Relaxed structures: PbI2 on GeH

In the stack, the two sheets are strained by up to about 3% to share a cell.

The stack (Ge18H18I14Pb7), relaxed in r2SCAN+rVV10:
57
Lattice="12.0376 0 0 -6.0188 10.4248 0 0 0 24.4495" pbc="T T F"
H -0.001 0.001 7.001
H 4.014 0.001 7.004
H 8.024 0 7.005
H -2.007 3.476 7.005
H 2.006 3.475 7.005
H 6.019 3.475 7.005
H -4.012 6.95 7.004
H 4.012 6.948 7.004
H 0 6.95 7.005
Ge 0 0 8.538
Ge -2.005 3.476 8.543
Ge 2.004 3.475 8.543
Ge 6.019 3.475 8.544
Ge 0 6.95 8.543
Ge -4.011 6.952 8.542
Ge 4.011 6.95 8.542
Ge -2.006 10.423 8.542
Ge 2.007 10.423 8.543
Ge -0.002 2.315 9.272
Ge 4.01 2.316 9.276
Ge 8.026 2.315 9.277
Ge -2.005 5.793 9.277
Ge 2.006 5.792 9.277
Ge 6.021 5.794 9.274
Ge -4.014 9.269 9.268
Ge 0 9.266 9.277
Ge 4.014 9.265 9.27
H -0.006 2.315 10.809
H 4.01 2.319 10.815
H 8.024 2.315 10.816
H -2.005 5.794 10.815
H 2.007 5.79 10.816
H 6.024 5.792 10.811
H -4.013 9.272 10.802
H 0 9.267 10.815
H 4.015 9.261 10.804
I 5.471 1.161 13.664
I 1.179 2.655 13.674
I 8.908 4.141 13.665
I 4.602 5.63 13.67
I 0.308 7.119 13.663
I -3.989 8.6 13.686
I 3.747 10.108 13.682
Pb 0.31 0.171 15.568
Pb 8.048 1.66 15.564
Pb 3.749 3.149 15.564
Pb -0.55 4.639 15.563
Pb 7.189 6.126 15.565
Pb 2.888 7.615 15.565
Pb -1.408 9.106 15.564
I 2.89 0.666 17.456
I 10.629 2.156 17.456
I 6.329 3.645 17.457
I 2.029 5.135 17.456
I -2.269 6.623 17.456
I 5.469 8.113 17.456
I 1.169 9.602 17.456
